Relaxed structures: amorphous SiO2/HfO2 with an oxide layer of 75% La and 25% Sr

Each slab has the added oxide between SiO2 below and HfO2 above. Learned potentials melted, quenched and relaxed it. DFT then relaxed only its middle, for up to 12 steps.

A slab (Hf24La6O107Si24Sr2), relaxed in r2SCAN:
163
Lattice="10.5 0 0 0 10.5 0 0 0 29" pbc="T T F"
O 4.413 2.258 5.089
O 3.94 5.146 5.139
O 2.058 3.404 5.278
O 4.41 7.723 5.393
O 2.868 0.084 5.549
O 1.858 6.798 5.548
O 5.436 10.142 5.48
Si 3.628 3.621 5.623
O 9.622 7.086 5.597
Si 4.308 0.776 5.837
O 0.536 1.276 5.786
O 7.02 7.79 5.754
Si 3.434 6.524 5.875
Si 5.616 8.594 6.044
O 0.703 9.109 5.967
O 10.113 3.799 6.118
Si 0.883 2.815 6.207
O 7.891 5.193 6.227
Si 0.564 7.515 6.225
Si 8.194 6.815 6.348
Si 1.424 10.497 6.286
O 8.135 2.381 6.939
Si 8.693 3.921 6.892
O 3.928 3.719 7.212
O 4.317 1.161 7.429
O 3.536 6.479 7.485
O 1.507 2.741 7.723
O 5.439 8.671 7.661
O 0.491 7.145 7.821
O 1.609 0.13 7.908
O 8.406 7.182 7.929
O 6.822 0.281 7.957
Si 7.302 1.797 8.223
Si 4.563 2.6 8.166
O 6.127 2.892 8.264
O 8.848 4.271 8.452
Si 1.221 1.483 8.71
Si 6.03 9.64 8.811
Si 9.74 7.282 8.867
O 10.136 1.5 8.972
Si 3.464 6.261 9.108
O 2.561 5.014 9.616
O 5.037 5.95 9.557
O 7.775 1.923 9.745
O 3.981 2.592 9.656
O 9.793 8.666 9.712
O 7.237 9.165 9.82
O 4.896 10.14 9.835
O 2.802 7.508 9.95
Si 8.877 4.672 9.992
O 9.852 6.03 9.989
O 1.829 1.413 10.218
Si 9.263 1.796 10.297
O 7.446 5.119 10.513
Si 8.613 9.36 10.66
O 9.591 3.371 10.776
Si 3.125 2.144 10.924
Si 5.859 5.418 10.858
O 9.261 0.344 11.075
Si 5.184 10.487 11.415
La 1.695 5.595 11.548
O 5.284 4.147 11.612
La 2.182 9.113 11.64
O 3.868 0.945 11.737
O 6.47 0.699 11.919
O 5.901 6.679 11.914
O 2.584 3.176 12.037
O 8.439 8.434 11.953
O 4.814 9.114 12.239
O 3.271 7.108 12.585
Si 4.818 7.505 12.754
O 0.391 7.827 12.817
La 6.235 2.737 13.173
Si 9.37 8.258 13.287
O 8.417 3.201 13.484
O 2.539 9.917 13.65
Si 2.568 3.348 13.773
O 1.988 4.864 13.808
O 9.341 9.768 13.945
O 5.272 7.638 14.303
O 1.54 2.305 14.404
O 4.055 3.109 14.372
O 8.804 7.204 14.367
O 6.484 0.823 14.928
La 4.597 9.842 14.918
La 0.975 0.282 15.145
Sr 0.832 6.533 15.158
Hf 8.67 3.311 15.367
O 6.834 4.141 15.499
Hf 8.167 10.381 15.515
O 9.335 1.458 15.647
La 6.933 6.511 15.767
O 9.97 4.692 15.897
O 2.783 9.496 16.325
O 6.776 9.009 16.408
O 9.832 9.389 16.482
Sr 4.798 3.573 16.726
O 5.052 5.838 17.395
O 1.032 6.148 17.618
O 8.324 6.155 17.711
O 8.056 0.53 17.79
O 1.204 0.648 17.855
O 8.666 3.243 17.89
Hf 9.943 4.858 17.913
O 4.728 0.013 18.06
Hf 6.599 9.613 18.329
Hf 2.756 9.662 18.258
Hf 9.963 9.934 18.336
O 3.247 2.629 18.697
O 6.141 2.705 18.787
O 3.297 7.855 18.873
O 0.568 3.617 19.01
O 0.944 8.759 18.995
O 6.125 7.908 19.145
O 8.475 8.798 19.081
Hf 8 1.983 19.221
Hf 4.748 6.393 19.218
Hf 1.405 1.974 19.408
Hf 1.468 6.832 19.395
Hf 4.703 1.556 19.489
Hf 7.998 6.896 19.505
O 9.91 0.934 19.813
O 9.944 6.008 19.846
O 2.922 0.402 19.983
O 6.532 0.441 19.966
O 2.982 5.592 19.97
O 6.504 5.582 20.003
O 1.219 1.724 21.591
O 4.721 1.722 21.589
O 8.221 1.722 21.589
O 1.219 6.975 21.599
O 4.719 6.973 21.593
O 8.224 6.972 21.596
O 1.222 4.449 21.791
O 4.721 4.448 21.79
O 8.223 4.447 21.789
O 1.222 9.697 21.788
O 4.722 9.697 21.786
O 8.226 9.695 21.789
Hf 2.972 0.312 22.074
Hf 6.474 0.31 22.073
Hf 9.973 0.312 22.076
Hf 2.971 5.563 22.082
Hf 6.473 5.561 22.08
Hf 9.972 5.563 22.083
Hf 1.221 2.975 23.177
Hf 4.721 2.973 23.175
Hf 8.222 2.973 23.175
Hf 1.222 8.228 23.181
Hf 4.723 8.226 23.178
Hf 8.224 8.225 23.18
O 2.974 1.681 23.545
O 6.472 1.681 23.543
O 9.969 1.68 23.548
O 6.47 6.933 23.548
O 2.971 4.121 23.605
O 6.472 4.121 23.603
O 9.972 4.12 23.605
O 2.977 6.932 23.553
O 9.97 6.93 23.557
O 2.971 9.374 23.601
O 6.474 9.373 23.6
O 9.974 9.372 23.604

A slab (Hf24La6O107Si24Sr2), relaxed in r2SCAN:
163
Lattice="10.5 0 0 0 10.5 0 0 0 30" pbc="T T F"
O 0.461 9.756 5.441
O 0.655 1.933 5.546
O 9.621 7.134 5.636
O 3.019 0.403 5.874
O 9.746 4.379 5.94
Si 1.363 0.512 6.05
Si 9.87 8.713 6.134
O 8.379 9.39 6.124
Si 10.28 2.947 6.531
Si 9.252 5.818 6.584
O 5.738 10.232 6.553
Si 4.124 10.233 6.931
O 7.651 5.815 6.989
O 3.642 8.702 6.992
O 8.962 2.128 7.069
O 4.944 6.432 7.067
Si 7.14 9.61 7.181
O 2.16 6.698 7.53
O 0.056 8.493 7.587
O 1.25 0.537 7.667
Si 3.674 7.267 7.702
O 0.745 3.134 7.846
Si 6.43 6.566 7.782
O 6.796 8.162 7.845
O 10.139 5.967 7.94
Si 0.728 7.141 8.183
O 7.773 0.113 8.295
O 4.055 0.388 8.424
Si 8.644 1.46 8.521
Si 0.999 1.764 8.703
O 10.053 1.31 9.321
O 6.143 5.999 9.303
O 3.961 7.389 9.297
O 7.772 2.575 9.4
O 2.229 1.848 9.722
O 0.862 7.216 9.775
Si 3.538 0.889 9.866
Si 5.101 6.72 10.287
O 4.584 1.8 10.731
O 3.112 10.062 10.711
Si 7.804 3.168 10.936
O 6.028 7.803 11.036
O 6.043 10.267 11.06
O 9.363 3.423 11.303
Si 0.652 7.626 11.303
O 0.062 9.148 11.315
O 6.926 4.439 11.437
O 4.629 5.716 11.453
Si 5.756 1.213 11.735
O 7.179 1.957 11.834
O 2.198 7.768 11.908
O 0.075 1.155 11.97
Si 5.875 9.018 12.054
Si 2.89 9.224 12.064
O 10.374 6.688 12.321
Si 10.351 2.709 12.376
Si 5.752 5.006 12.495
O 1.238 3.438 12.62
Si 0.199 10.182 12.559
O 4.333 8.894 12.737
O 1.873 10.097 13.023
O 5.219 0.972 13.217
O 4.927 3.885 13.273
O 6.835 9.029 13.324
O 6.394 6.101 13.525
O 9.438 2.552 13.736
La 3.288 2.333 13.761
O 9.841 9.742 13.819
Sr 1.498 5.5 13.872
La 8.56 7.325 13.87
O 9.685 4.966 14.9
La 7.009 0.721 15.024
Si 9.306 3.391 15.099
La 5.16 7.958 15.114
O 2.309 3.656 15.21
Sr 1.204 9.636 15.556
O 7.855 2.955 15.729
O 9.867 7.537 15.815
O 7.329 8.133 15.793
O 2.785 1.022 15.866
O 5.137 2.122 15.865
O 2.784 7.954 15.999
O 5.063 10.089 16.098
O 10.267 2.792 16.282
O 4.335 6.043 16.273
Si 4.24 0.929 16.579
O 1.604 5.674 16.648
La 5.803 4.25 16.788
Si 2.933 6.623 16.9
Hf 10.034 5.863 16.981
O 7.776 0.108 17.082
Hf 1.758 3.346 17.08
Hf 8.615 8.763 17.241
O 8.283 4.96 17.298
O 10.362 9.879 17.387
Hf 8.764 3.076 17.889
O 3.537 3.944 17.857
O 4.307 1.075 18.201
O 1.787 1.763 18.328
O 0.159 4.2 18.325
O 9.761 7.217 18.361
O 6.855 2.667 18.456
O 3.066 6.792 18.541
O 7.297 8.353 18.737
O 5.786 5.528 18.898
Hf 0.505 0.149 19.077
O 9.786 1.799 19.08
La 6.283 0.052 19.224
O 2.17 9.609 19.543
Hf 3.729 4.948 19.615
Hf 3.22 1.929 19.919
O 4.946 8.659 19.904
Hf 6.316 7.115 19.984
O 9.726 9.466 20.042
O 8.682 3.89 20.053
O 2.086 3.855 20.16
Hf 0.134 3.158 20.297
O 4.762 3.399 20.262
Hf 9.89 7.582 20.329
Hf 3.05 8.073 20.281
Hf 6.874 3.113 20.45
O 7.665 1.349 20.726
O 1.246 6.865 20.725
O 4.615 0.892 20.822
O 1.236 1.415 20.787
O 8.149 6.643 20.799
O 4.455 6.406 20.855
O 2.928 2.552 22.431
O 6.43 2.553 22.432
O 9.931 2.55 22.434
O 2.932 7.802 22.429
O 6.434 7.803 22.428
O 9.934 7.803 22.427
O 2.93 0.025 22.624
O 6.433 0.027 22.626
O 9.93 0.023 22.628
O 2.932 5.275 22.627
O 6.429 5.275 22.626
O 9.928 5.275 22.628
Hf 1.18 1.139 22.916
Hf 4.681 1.139 22.913
Hf 8.182 1.14 22.917
Hf 1.18 6.389 22.912
Hf 4.68 6.39 22.913
Hf 8.178 6.389 22.914
Hf 2.93 3.802 24.016
Hf 6.428 3.803 24.016
Hf 9.929 3.803 24.018
Hf 2.93 9.053 24.014
Hf 6.431 9.053 24.014
Hf 9.931 9.05 24.015
O 1.181 2.507 24.388
O 4.68 2.506 24.386
O 8.182 2.508 24.389
O 1.18 4.948 24.439
O 4.68 4.949 24.441
O 8.177 4.948 24.442
O 1.18 7.757 24.383
O 4.683 7.758 24.384
O 8.181 7.758 24.385
O 1.181 10.198 24.441
O 4.68 10.199 24.438
O 8.18 10.199 24.443

A slab (Hf24La6O107Si24Sr2), relaxed in r2SCAN:
163
Lattice="10.5 0 0 0 10.5 0 0 0 30" pbc="T T F"
O 3.448 8.718 5.478
O 0.634 7.739 5.633
O 6.03 9.548 5.608
O 8.596 8.468 5.966
O 4.009 0.845 6.074
O 7.993 0.663 6.239
Si 2.166 7.961 6.204
Si 4.506 9.771 6.189
O 9.42 3.087 6.358
O 9.349 5.873 6.449
O 2.666 6.396 6.43
Si 7.485 9.611 6.381
O 3.148 3.468 6.542
Si 9.773 7.464 6.522
O 10.472 0.589 6.624
Si 9.185 1.55 6.917
Si 3.411 1.947 7.137
Si 2.521 4.906 7.138
Si 9.834 4.478 7.163
O 0.948 4.583 7.312
O 1.863 9.152 7.318
Si 1.078 0.036 7.679
O 2.069 1.305 7.795
O 4.611 9.432 7.787
O 7.209 9.273 7.943
O 10.144 7.732 8.099
O 4.399 2.02 8.434
O 8.902 1.745 8.518
O 3.348 5.159 8.495
O 9.188 4.302 8.652
Si 5.838 8.989 8.741
O 0.243 10.16 9.019
O 5.655 7.423 9.13
Si 10.268 8.647 9.447
Si 9.28 2.932 9.54
Si 4.417 2.327 10.066
O 0.302 2.974 10.136
Si 3.303 5.15 10.091
O 5.886 9.731 10.187
O 3.395 3.512 10.338
O 7.523 6.108 10.344
Si 5.958 6.545 10.409
O 3.232 6.863 10.366
O 0.768 7.836 10.418
O 8.942 8.779 10.404
O 4.969 5.299 10.652
O 5.868 2.673 10.76
O 3.822 1.101 10.886
O 8.4 2.718 10.873
O 1.836 5.082 11.023
O 2.743 9.402 10.955
Si 2.235 7.889 11.094
Si 0.621 4.064 11.3
O 9.807 5.032 11.481
Si 8.327 5.633 11.68
O 5.712 7.541 11.729
Si 5.895 9.194 11.714
Si 7.067 2.96 11.825
Si 3.334 0.028 11.966
Si 8.739 8.644 12.02
O 7.27 4.566 12.317
O 7.349 9.426 12.393
O 8.596 7.049 12.491
O 4.76 9.881 12.614
O 0.82 3.2 12.689
O 2.251 7.512 12.667
La 3.924 5.809 12.982
O 9.855 9.268 12.967
O 2.481 0.502 13.207
O 7.203 2.109 13.162
Sr 9.499 1.185 13.427
O 3.512 3.453 13.416
Si 1.95 3.611 13.829
O 1.842 5.243 14.023
La 0.376 7.226 14.056
O 9.768 5.298 14.706
Sr 3.745 1.454 14.97
O 4.275 6.064 15.159
O 1.74 2.937 15.276
O 8.429 0.785 15.623
O 7.356 5.013 15.643
Si 8.84 5.673 15.927
O 1.23 7.147 16.181
O 8.712 7.301 16.157
La 7.256 2.495 16.358
La 2.345 5.181 16.399
Hf 5.725 5.808 16.43
La 7.327 9.416 16.425
O 5.629 0.721 16.727
O 5.001 3.98 16.822
O 5.631 7.744 16.883
O 9.358 5.017 17.35
La 10.437 7.648 18.049
O 8.943 9.658 18.284
O 8.982 2.286 18.441
O 3.873 5.928 18.382
O 1.163 5.513 18.521
O 6.406 5.697 18.494
O 3.85 9.412 18.526
O 1.113 9.665 18.5
O 1.018 2.341 18.569
O 3.794 2.333 18.568
O 6.358 2.448 18.623
O 6.38 9.415 18.688
Hf 5.007 0.643 18.789
Hf 4.987 7.766 18.838
Hf 10.253 0.64 18.932
Hf 4.939 4.037 18.904
Hf 10.281 3.959 18.857
O 8.685 7.463 19.822
Hf 2.398 2.339 20.111
Hf 7.653 2.34 20.135
O 8.739 4.234 20.124
Hf 2.373 5.932 20.114
Hf 7.771 9.317 20.085
Hf 2.381 9.383 20.067
Hf 7.525 5.878 20.153
O 3.507 0.608 20.336
O 3.453 4.156 20.298
O 3.522 7.625 20.286
O 8.822 0.594 20.404
O 6.261 0.687 20.513
O 1.034 7.6 20.465
O 6.228 7.586 20.538
O 0.973 0.649 20.587
O 0.922 4.05 20.588
O 6.215 4.097 20.588
O 2.128 2.372 22.219
O 7.378 2.362 22.22
O 2.131 5.861 22.214
O 7.38 5.865 22.217
O 2.13 9.364 22.218
O 7.381 9.358 22.22
O 4.853 2.362 22.413
O 10.101 2.367 22.411
O 4.855 5.862 22.41
O 10.104 5.864 22.407
O 4.854 9.361 22.41
O 10.106 9.367 22.413
Hf 0.719 0.618 22.703
Hf 5.969 0.611 22.704
Hf 0.721 4.116 22.701
Hf 5.97 4.113 22.703
Hf 0.722 7.613 22.698
Hf 5.973 7.611 22.703
Hf 3.384 2.364 23.802
Hf 8.635 2.364 23.803
Hf 3.385 5.861 23.799
Hf 8.638 5.862 23.801
Hf 3.386 9.361 23.801
Hf 8.636 9.362 23.802
O 2.092 0.619 24.172
O 4.532 0.61 24.226
O 7.341 0.613 24.173
O 9.782 0.615 24.229
O 2.093 4.119 24.176
O 4.535 4.112 24.227
O 7.344 4.116 24.173
O 9.785 4.114 24.226
O 2.094 7.613 24.17
O 4.535 7.611 24.227
O 7.345 7.614 24.177
O 9.786 7.612 24.223

A slab (Hf24La6O107Si24Sr2), relaxed in r2SCAN:
163
Lattice="10.5 0 0 0 10.5 0 0 0 29" pbc="T T F"
O 0.962 0.732 5.118
O 6.463 9.793 5.064
O 8.982 10.395 5.125
O 3.79 0.089 5.346
O 8.366 7.775 5.302
O 9.45 2.54 5.366
O 7.145 3.904 5.445
Si 7.912 9.303 5.643
Si 9.97 1.032 5.726
O 9.337 5.275 5.675
O 4.889 5.607 5.748
O 4.597 8.189 5.793
Si 5.062 9.721 5.902
Si 2.286 0.317 5.982
O 4.737 3.018 5.988
Si 8.681 3.822 6.013
Si 5.747 4.28 6.18
Si 9.066 6.73 6.357
Si 4.341 6.861 6.653
O 0.046 7.358 6.687
O 1.889 9.407 6.694
O 2.49 1.681 6.855
O 2.732 6.909 6.999
Si 3.699 2.698 7.178
O 9.979 0.842 7.341
Si 1.471 7.931 7.251
O 7.829 9.237 7.277
O 5.452 10.163 7.441
O 8.748 3.639 7.633
O 8.011 6.479 7.617
O 3.157 4.156 7.718
O 6.177 4.528 7.731
O 5.326 6.929 7.963
Si 6.609 5.971 8.337
Si 6.807 9.943 8.332
O 4.516 2.015 8.397
O 0.675 4.201 8.357
O 7.578 0.822 8.753
Si 9.265 0.826 8.797
O 1.139 8.023 8.831
Si 9.728 3.71 8.93
Si 2.171 4.484 8.995
O 9.711 2.208 9.543
O 2.496 5.992 9.555
O 6.654 8.966 9.638
O 9.681 10.14 9.758
O 6.836 6.157 9.879
O 9.228 4.641 10.148
Si 1.626 7.246 10.154
O 2.581 3.595 10.29
La 4.713 2.857 10.378
Si 6.941 7.671 10.579
O 2.38 8.411 10.998
O 0.598 6.504 11.181
O 8.458 7.63 11.174
O 5.744 7.434 11.639
Hf 9.247 5.819 11.705
La 9.247 10.241 11.922
O 4.761 1.678 12.325
O 7.353 5.366 12.401
O 4.785 5.052 12.649
Si 2.206 8.872 12.557
Si 5.952 6.165 12.66
O 2.769 10.395 12.794
O 7.373 9.382 12.91
O 8.52 1.914 13.027
O 0.59 8.881 12.964
La 2.372 4.864 13.055
Si 3.509 1.294 13.344
O 2.572 2.639 13.325
O 2.926 7.717 13.422
O 10.165 5.158 13.507
Sr 6.407 3.115 13.788
O 6.156 7.044 14.064
Si 7.092 8.438 14.148
O 10.124 0.373 14.355
Si 9.165 1.679 14.473
O 8.536 7.892 14.774
O 4.053 1.006 14.855
Hf 10.381 8.928 14.947
O 7.972 4.643 15.027
Si 9.58 4.605 14.961
O 10.01 2.98 15.078
O 2.936 5.473 15.243
O 6.285 9.217 15.336
O 7.979 1.384 15.591
La 3.629 7.958 15.571
O 5.031 3.771 15.686
O 1.431 8.489 15.928
Si 4.051 4.921 16.284
O 10.15 5.376 16.289
O 4.982 6.2 16.596
La 7.258 6.216 16.612
O 9.462 9.627 16.619
Hf 7.502 10.19 16.673
La 4.297 1.945 16.933
O 3.377 4.199 17.629
Sr 9.748 2.423 17.663
O 6.012 0.533 17.77
O 6.809 8.472 17.844
O 8.374 4.444 18.042
O 3.44 0.172 18.106
O 3.829 7.953 18.11
O 9.22 7.51 18.277
O 8.469 0.467 18.377
Hf 10.133 5.637 18.401
O 0.671 0.794 18.63
Hf 10.098 9.541 18.593
Hf 5.04 9.422 18.659
O 1.473 6.273 18.838
O 0.624 3.914 18.964
O 6.582 6.073 19.318
O 6.191 2.687 19.473
Hf 2.49 4.27 19.508
O 1.274 9.043 19.573
Hf 2.292 0.471 19.694
Hf 2.679 7.57 19.689
Hf 7.664 7.734 19.708
Hf 7.246 1.025 19.843
Hf 7.405 4.272 19.782
O 3.109 2.379 19.947
O 6.41 9.525 20.115
O 8.675 2.458 20.217
O 9.022 5.842 20.226
O 3.601 5.827 20.268
O 9.035 9.298 20.251
O 3.72 9.422 20.282
O 2.441 0.659 21.87
O 7.694 0.664 21.856
O 2.442 4.148 21.877
O 7.694 4.16 21.856
O 2.444 7.646 21.87
O 7.697 7.658 21.854
O 4.968 7.657 22.05
O 4.965 0.66 22.054
O 10.219 0.66 22.066
O 4.967 4.158 22.059
O 10.22 4.159 22.069
O 10.223 7.661 22.061
Hf 9.104 2.411 22.348
Hf 9.105 5.911 22.344
Hf 3.851 9.407 22.347
Hf 9.106 9.41 22.345
Hf 3.847 2.408 22.356
Hf 3.85 5.907 22.355
Hf 6.435 0.661 23.439
Hf 6.439 4.161 23.441
Hf 6.438 7.66 23.436
Hf 1.187 0.656 23.457
Hf 1.185 4.155 23.461
Hf 1.187 7.656 23.455
O 2.478 2.401 23.834
O 7.726 2.414 23.813
O 2.477 5.905 23.829
O 7.726 5.914 23.808
O 2.478 9.402 23.818
O 7.726 9.411 23.806
O 0.035 2.408 23.885
O 5.287 2.41 23.875
O 0.034 5.911 23.881
O 5.287 5.914 23.875
O 0.036 9.408 23.882
O 5.287 9.41 23.869

A slab (Hf24La6O107Si24Sr2), relaxed in r2SCAN:
163
Lattice="10.5 0 0 0 10.5 0 0 0 30" pbc="T T F"
O 3.967 4.629 5.462
O 3.258 1.998 5.697
O 1.226 3.705 5.753
O 4.621 7.228 5.795
Si 2.859 3.557 6.057
O 6.643 5.344 6.125
Si 5.016 5.669 6.209
O 9.648 1.973 6.525
O 9.304 4.615 6.505
O 6.356 9.007 6.459
O 3.869 9.921 6.514
O 8.404 7.239 6.563
Si 10.417 3.417 6.736
Si 4.815 8.59 6.729
O 8.76 9.915 6.686
Si 3.644 0.997 6.944
Si 8.084 5.656 6.89
Si 7.81 8.662 7.091
Si 8.967 0.831 7.474
O 5.014 1.647 7.532
O 2.965 3.715 7.668
O 4.716 5.544 7.787
O 7.546 1.38 8.032
O 2.458 1.23 8.086
O 0.539 3.223 8.254
O 4.599 8.04 8.258
O 2.336 6.853 8.442
O 8.011 5.58 8.518
Si 2.073 2.758 8.62
Si 6.07 1.26 8.68
Si 3.93 6.607 8.684
O 7.625 8.585 8.724
O 9.85 0.458 8.768
O 5.637 10.237 9.048
O 10.43 6.488 9.242
O 0.984 8.976 9.334
Si 1.227 7.376 9.514
Si 8.965 6.066 9.752
Si 6.579 9.166 9.86
Si 0.161 10.196 9.92
O 5.632 2.123 9.978
O 2.209 2.947 10.233
O 4.197 6.048 10.161
O 9.177 4.686 10.479
O 1.209 0.67 10.68
O 8.473 7.193 10.814
O 5.716 8.165 10.759
O 7.583 9.728 11.043
O 1.647 7.111 11.052
O 7.687 2.655 11.179
O 10.018 9.406 11.186
Si 1.321 2.169 11.39
Si 6.088 2.609 11.463
O 10.303 2.676 11.491
Si 8.958 3.541 11.53
Si 4.433 5.464 11.622
Si 8.672 8.6 11.645
O 5.297 4.082 11.706
O 3.785 8.984 12.24
O 2.981 5.253 12.331
Si 5.167 8.216 12.323
Si 1.733 6.325 12.494
O 5.176 6.545 12.595
O 5.847 1.802 12.818
O 0.414 5.429 12.773
La 1.794 9.76 12.767
O 1.903 1.923 12.858
O 8.623 4.22 12.959
O 8.691 8.37 13.209
O 9.905 0.409 13.538
O 6.071 8.72 13.55
O 1.746 7.509 13.559
Si 9.862 4.816 13.844
La 7.56 0.093 14.079
La 4.585 3.582 14.381
O 10.454 3.565 14.641
Hf 0.308 1.604 14.763
O 9.244 5.835 14.914
La 6.909 6.746 14.927
O 1.785 0.093 14.997
O 6.394 4.552 15.324
O 3.073 5.04 15.257
Sr 0.143 7.785 15.302
O 9.146 1.392 15.915
O 4.407 1.951 15.997
O 6.796 0.067 16.207
O 8.446 8.194 16.198
O 4.668 6.895 16.268
Hf 2.865 0.904 16.518
Si 3.254 6.043 16.496
O 1.373 2.21 16.561
Sr 8.637 3.917 16.585
O 2.036 7.144 16.765
Hf 8.143 0.702 17.522
La 5.099 8.611 17.72
O 2.986 9.782 17.697
O 7.272 2.359 17.949
O 3.375 5.033 17.854
O 7.139 6.566 18.03
Hf 8.667 7.941 18.114
O 10.392 4.312 18.195
La 5.145 3.117 18.291
O 3.113 1.867 18.392
O 10.386 6.924 18.373
O 10.184 9.455 18.352
Hf 1.192 2.897 18.531
O 7.287 9.421 18.458
O 10.137 1.63 18.555
Hf 1.611 8.227 18.611
O 3.454 7.468 18.928
O 5.071 10.069 19.738
Hf 10.452 5.519 19.831
O 5.182 4.903 19.855
Hf 3.316 5.743 19.858
Hf 10.462 0.297 19.958
Hf 3.387 0.623 19.987
O 1.739 4.437 19.954
Hf 6.848 6.036 19.96
O 1.748 9.741 20.036
O 8.552 5.011 20.128
O 8.451 0.358 20.178
O 1.464 1.802 20.395
O 4.779 2.077 20.442
O 1.469 7.015 20.369
O 8.241 7.79 20.37
Hf 6.892 9.608 20.428
O 5.537 7.567 20.453
O 3.302 0.751 22.071
O 6.799 0.753 22.07
O 10.297 0.751 22.067
O 3.302 6.001 22.07
O 6.795 6.002 22.072
O 10.3 6 22.067
O 3.303 3.278 22.262
O 6.796 3.279 22.264
O 10.302 3.276 22.262
O 3.303 8.528 22.263
O 6.798 8.53 22.261
O 10.3 8.528 22.262
Hf 1.552 2.162 22.55
Hf 1.55 7.414 22.548
Hf 5.05 2.161 22.554
Hf 8.549 2.163 22.551
Hf 5.05 7.411 22.552
Hf 8.549 7.414 22.551
Hf 3.302 4.748 23.653
Hf 6.799 4.747 23.655
Hf 10.301 4.748 23.65
Hf 3.303 9.997 23.654
Hf 6.801 9.999 23.654
Hf 10.301 10.001 23.651
O 1.546 0.794 24.024
O 5.054 0.792 24.03
O 8.552 0.792 24.026
O 1.547 6.042 24.02
O 5.05 6.041 24.028
O 8.552 6.039 24.021
O 1.553 3.6 24.077
O 5.048 3.598 24.085
O 8.55 3.598 24.077
O 5.051 8.849 24.081
O 1.553 8.852 24.075
O 8.549 8.85 24.077

A slab (Hf24La6O107Si24Sr2), relaxed in r2SCAN:
163
Lattice="10.5 0 0 0 10.5 0 0 0 30" pbc="T T F"
O 2.502 4.258 5.351
O 5.231 5.897 5.573
O 10.445 3.09 5.769
Si 3.899 4.96 6
O 7.493 2.953 6.194
O 7.966 6.501 6.229
O 4.702 3.563 6.328
Si 1.437 3.488 6.364
Si 9.06 3.06 6.709
Si 6.396 6.218 6.717
O 0.376 6.528 6.742
O 2.119 2.193 7.028
O 3.147 6.063 6.973
Si 6.14 3.351 7.077
Si 9.309 6.097 7.112
O 9.16 4.525 7.354
O 5.918 7.503 7.572
O 9.197 1.808 7.743
O 1.319 4.409 7.723
O 6.425 4.864 7.654
Si 1.668 5.991 7.663
O 5.834 2.175 8.146
O 5.696 10.062 8.311
O 3.481 0.656 8.392
Si 2.323 1.757 8.58
O 9.209 6.753 8.56
Si 6.169 8.598 8.732
Si 5.029 0.92 8.811
O 7.749 8.847 8.923
O 0.892 1.212 9.102
O 1.892 6.64 9.143
Si 9.854 1.72 9.225
O 2.986 2.96 9.441
Si 8.606 7.703 9.693
O 9.248 0.48 10.053
O 9.514 3.049 10.081
O 5.404 8.083 10.066
O 5.137 0.992 10.433
O 9.691 8.464 10.605
Si 3.71 3.6 10.732
Si 1.704 6.043 10.665
O 7.633 6.883 10.697
O 0.331 5.194 10.796
O 5.254 3.798 10.993
O 2.947 5.038 11.018
Si 9.963 9.977 11.106
Si 6.277 7.541 11.346
Si 10.103 3.878 11.396
O 1.076 9.873 11.426
O 1.629 7.243 11.731
Sr 7.168 2.36 11.837
O 3.279 2.581 12.007
O 0.691 2.836 12.027
O 6.66 8.952 12.091
O 5.53 6.571 12.31
La 4.17 0.212 12.397
O 8.934 4.111 12.446
O 9.262 0.005 12.477
Si 1.446 8.654 12.51
Si 1.964 2.767 13.016
O 2.851 8.996 13.188
La 4.85 4.762 13.339
O 6.295 0.595 13.417
O 0.202 8.671 13.581
Si 6.66 9.512 13.63
O 2.028 1.34 13.808
O 2.238 4.08 13.866
Si 9.58 9.822 13.947
O 6.537 3.392 14.055
O 8.118 9.139 14.302
O 5.458 8.926 14.485
La 8.397 4.74 14.818
O 9.956 0.385 15.048
O 3.977 5.965 15.185
O 6.56 5.905 15.344
Si 2.172 1.296 15.519
O 3.587 2.107 15.69
La 3.375 8.406 15.678
O 2.107 10.288 16.018
O 0.996 2.275 16.122
O 1.481 6.952 16.06
La 5.981 1.81 16.18
La 2.467 4.395 16.211
O 9.23 6.633 16.179
Si 5.24 5.925 16.255
O 7.831 0.579 16.685
O 8.367 3.276 16.701
Sr 7.274 8.57 16.687
Hf 9.598 1.421 16.805
Si 0.16 6.623 16.917
O 4.951 4.473 16.999
O 5.107 10.171 17.042
O 5.096 7.241 17.133
O 0.466 5.026 17.355
O 10.225 0.156 18.272
O 0.074 7.607 18.295
O 6.324 2.696 18.619
O 9.953 2.689 18.649
O 2.914 8.213 18.563
O 2.833 0.22 18.691
O 2.857 3.003 18.736
Hf 8.127 3.899 18.714
O 2.863 5.392 18.67
Hf 4.604 9.45 18.772
Hf 1.264 9.515 18.912
O 6.745 5.36 19.038
O 6.429 8.57 18.957
Hf 4.668 4.256 19.08
Hf 1.07 4.266 19.214
O 9.51 5.171 19.489
O 4.836 0.45 20.14
Hf 2.937 6.853 20.148
O 8.144 0.42 20.203
Hf 9.889 1.372 20.21
Hf 2.921 1.571 20.169
Hf 10.019 6.925 20.233
Hf 6.347 7.057 20.177
Hf 6.526 1.514 20.29
O 4.653 5.738 20.402
O 1.123 0.348 20.473
O 8.13 2.985 20.606
O 1.225 5.714 20.563
O 1.156 8.25 20.608
O 1.135 2.873 20.702
O 4.65 2.944 20.681
O 8.235 7.713 20.68
O 4.564 8.197 20.675
O 2.913 1.756 22.333
O 6.415 1.758 22.331
O 9.915 1.756 22.332
O 2.914 7.006 22.335
O 6.418 7.007 22.334
O 9.916 7.006 22.334
O 2.92 4.282 22.528
O 6.42 4.285 22.526
O 9.921 4.283 22.529
O 2.919 9.532 22.529
O 6.419 9.533 22.526
O 9.919 9.532 22.528
Hf 1.169 3.167 22.818
Hf 4.67 3.169 22.816
Hf 8.17 3.17 22.816
Hf 1.168 8.418 22.82
Hf 4.669 8.42 22.817
Hf 8.169 8.419 22.819
Hf 2.92 0.505 23.917
Hf 6.42 0.505 23.915
Hf 9.919 0.505 23.916
Hf 2.921 5.752 23.919
Hf 6.421 5.754 23.918
Hf 9.921 5.754 23.919
O 1.166 1.798 24.291
O 4.667 1.799 24.287
O 8.166 1.799 24.288
O 1.172 4.606 24.343
O 4.672 4.607 24.342
O 8.171 4.607 24.342
O 1.166 7.047 24.294
O 4.667 7.048 24.29
O 8.169 7.049 24.292
O 1.17 9.856 24.343
O 4.671 9.857 24.341
O 8.169 9.857 24.342
